Relaxed crystal structures

MnTi4(PO4)6 (R-3), relaxed in r2SCAN+U:
{"group": "R-3", "cell": {"a": 8.574, "c": 21.023}, "sites": [["Mn", "3a", 0, 0, 0], ["Ti", "6c", 0, 0, 0.1468], ["Ti", "6c", 0, 0, 0.3658], ["P", "18f", 0.0063, 0.2906, 0.7469], ["O", "18f", 0.0078, 0.1905, 0.8077], ["O", "18f", 0.0217, 0.1963, 0.6884], ["O", "18f", 0.0201, 0.8373, 0.9201], ["O", "18f", 0.0322, 0.2, 0.4158]]}

MnSb2O6 (P42/mnm), relaxed in r2SCAN+U:
{"group": "P4_2/mnm", "cell": {"a": 4.732, "c": 9.423}, "sites": [["Mn", "2a", 0, 0, 0], ["Sb", "4e", 0, 0, 0.3323], ["O", "4f", 0.3151, 0.3151, 0], ["O", "8j", 0.2979, 0.2979, 0.3228]]}

Sr2MnWO6 (P21/c), relaxed in r2SCAN+U:
{"group": "P2_1/n", "cell": {"a": 5.679, "b": 5.694, "c": 8.019, "beta": 90.1}, "sites": [["Mn", "2c", 0, 0.5, 0], ["W", "2b", 0.5, 0, 0], ["Sr", "4e", 0.9951, 0.028, 0.2494], ["O", "4e", 0.0643, 0.4866, 0.2648], ["O", "4e", 0.7013, 0.2678, 0.0347], ["O", "4e", 0.2338, 0.204, 0.9674]]}

MnTa2O6 (Pbcn), relaxed in r2SCAN+U:
{"group": "Pbcn", "cell": {"a": 14.457, "b": 5.787, "c": 5.091}, "sites": [["Mn", "4c", 0, 0.1732, 0.25], ["Ta", "8d", 0.1624, 0.3234, 0.7645], ["O", "8d", 0.0996, 0.4014, 0.4409], ["O", "8d", 0.0821, 0.1172, 0.9044], ["O", "8d", 0.2558, 0.1284, 0.5899]]}

MnTi7Ta2O20 (Cmmm), relaxed in r2SCAN+U:
{"group": "Cmmm", "cell": {"a": 6.593, "b": 6.542, "c": 15.075}, "sites": [["Mn", "2a", 0, 0, 0], ["Ti", "4k", 0, 0, 0.2041], ["Ti", "4k", 0, 0, 0.4013], ["Ta", "4l", 0, 0.5, 0.1037], ["Ti", "4l", 0, 0.5, 0.3062], ["Ti", "2c", 0.5, 0, 0.5], ["O", "4g", 0.3124, 0, 0], ["O", "8o", 0.3034, 0, 0.2056], ["O", "8o", 0.306, 0, 0.4019], ["O", "8n", 0, 0.2021, 0.1129], ["O", "8n", 0, 0.1956, 0.3051], ["O", "4j", 0, 0.1951, 0.5]]}

MnTi5Sb2O16 (Pmmm), relaxed in r2SCAN+U:
{"group": "Pmmm", "cell": {"a": 6.533, "b": 6.55, "c": 6.101}, "sites": [["Mn", "1a", 0, 0, 0], ["Sb", "1c", 0, 0, 0.5], ["Sb", "1f", 0.5, 0.5, 0], ["Ti", "1h", 0.5, 0.5, 0.5], ["Ti", "2s", 0.5, 0, 0.2386], ["Ti", "2r", 0, 0.5, 0.2573], ["O", "2i", 0.3149, 0, 0], ["O", "2j", 0.3082, 0, 0.5], ["O", "2k", 0.1956, 0.5, 0], ["O", "2l", 0.2008, 0.5, 0.5], ["O", "4u", 0, 0.2066, 0.2659], ["O", "4v", 0.5, 0.3063, 0.2498]]}

MnTi6WO16 (Pmmm), relaxed in r2SCAN+U:
{"group": "Pmmm", "cell": {"a": 6.529, "b": 6.542, "c": 6.01}, "sites": [["Mn", "1a", 0, 0, 0], ["W", "1c", 0, 0, 0.5], ["Ti", "1f", 0.5, 0.5, 0], ["Ti", "1h", 0.5, 0.5, 0.5], ["Ti", "2s", 0.5, 0, 0.2381], ["Ti", "2r", 0, 0.5, 0.2514], ["O", "2i", 0.3125, 0, 0], ["O", "2j", 0.2997, 0, 0.5], ["O", "2k", 0.1933, 0.5, 0], ["O", "2l", 0.1972, 0.5, 0.5], ["O", "4u", 0, 0.2017, 0.2743], ["O", "4v", 0.5, 0.3051, 0.2495]]}

MnTi5Ta2O16 (Pmmm), relaxed in r2SCAN+U:
{"group": "Pmmm", "cell": {"a": 6.568, "b": 6.588, "c": 6.052}, "sites": [["Mn", "1a", 0, 0, 0], ["Ta", "1c", 0, 0, 0.5], ["Ta", "1f", 0.5, 0.5, 0], ["Ti", "1h", 0.5, 0.5, 0.5], ["Ti", "2s", 0.5, 0, 0.2415], ["Ti", "2r", 0, 0.5, 0.255], ["O", "2i", 0.3152, 0, 0], ["O", "2j", 0.3074, 0, 0.5], ["O", "2k", 0.1968, 0.5, 0], ["O", "2l", 0.2014, 0.5, 0.5], ["O", "4u", 0, 0.2084, 0.2676], ["O", "4v", 0.5, 0.3062, 0.2502]]}

MnTi6TeO16 (Pmmm), relaxed in r2SCAN+U:
{"group": "Pmmm", "cell": {"a": 6.524, "b": 6.515, "c": 6.04}, "sites": [["Mn", "1a", 0, 0, 0], ["Te", "1c", 0, 0, 0.5], ["Ti", "1f", 0.5, 0.5, 0], ["Ti", "1h", 0.5, 0.5, 0.5], ["Ti", "2s", 0.5, 0, 0.2352], ["Ti", "2r", 0, 0.5, 0.2528], ["O", "2i", 0.3131, 0, 0], ["O", "2j", 0.299, 0, 0.5], ["O", "2k", 0.1928, 0.5, 0], ["O", "2l", 0.1971, 0.5, 0.5], ["O", "4u", 0, 0.1999, 0.2699], ["O", "4v", 0.5, 0.3054, 0.2494]]}

MnRe2O8 (P-3m1), relaxed in r2SCAN+U:
{"group": "P-3m1", "cell": {"a": 5.851, "c": 6.326}, "sites": [["Mn", "1a", 0, 0, 0], ["Re", "2d", "1/3", "2/3", 0.2845], ["O", "2d", "1/3", "2/3", 0.5547], ["O", "6i", 0.1721, 0.8279, 0.1932]]}

MnTi6TeO16 (Cmmm), relaxed in r2SCAN+U:
{"group": "Cmmm", "cell": {"a": 13.032, "b": 6.045, "c": 6.518}, "sites": [["Mn", "2a", 0, 0, 0], ["Te", "2b", 0.5, 0, 0], ["Ti", "4h", 0.2535, 0, 0.5], ["Ti", "4j", 0, 0.2355, 0.5], ["Ti", "4e", 0.25, 0.25, 0], ["O", "4k", 0, 0, 0.3135], ["O", "4l", 0, 0.5, 0.2989], ["O", "8o", 0.2439, 0, 0.1947], ["O", "8p", 0.1002, 0.2714, 0], ["O", "8q", 0.1525, 0.2555, 0.5]]}

MnTi6TeO16 (Fmmm), relaxed in r2SCAN+U:
{"group": "Fmmm", "cell": {"a": 13.079, "b": 13.052, "c": 6.029}, "sites": [["Mn", "4a", 0, 0, 0], ["Te", "4b", 0, 0, 0.5], ["Ti", "8e", 0.25, 0.25, 0], ["Ti", "8d", 0.25, 0, 0.25], ["Ti", "8c", 0, 0.25, 0.25], ["O", "8g", 0.1615, 0, 0], ["O", "8g", 0.3521, 0, 0], ["O", "16o", 0.0971, 0.2452, 0], ["O", "16m", 0, 0.0998, 0.2709], ["O", "16k", 0.25, 0.1531, 0.25]]}

MnTi6TeO16 (Cmm2), relaxed in r2SCAN+U:
{"group": "Cmm2", "cell": {"a": 6.6, "b": 6.497, "c": 12.07}, "sites": [["Mn", "2a", 0, 0, 0], ["Ti", "2a", 0, 0, 0.259], ["Ti", "2a", 0, 0, 0.5072], ["Ti", "2a", 0, 0, 0.7557], ["Te", "2b", 0, 0.5, 0.1308], ["Ti", "2b", 0, 0.5, 0.3897], ["Ti", "2b", 0, 0.5, 0.6327], ["Ti", "2b", 0, 0.5, 0.8741], ["O", "4d", 0.3153, 0, 0.0077], ["O", "4d", 0.3061, 0, 0.2531], ["O", "4d", 0.3049, 0, 0.5007], ["O", "4d", 0.3052, 0, 0.7477], ["O", "4e", 0, 0.2056, 0.1389], ["O", "4e", 0, 0.1948, 0.3776], ["O", "4e", 0, 0.1963, 0.6221], ["O", "4e", 0, 0.2053, 0.8626]]}
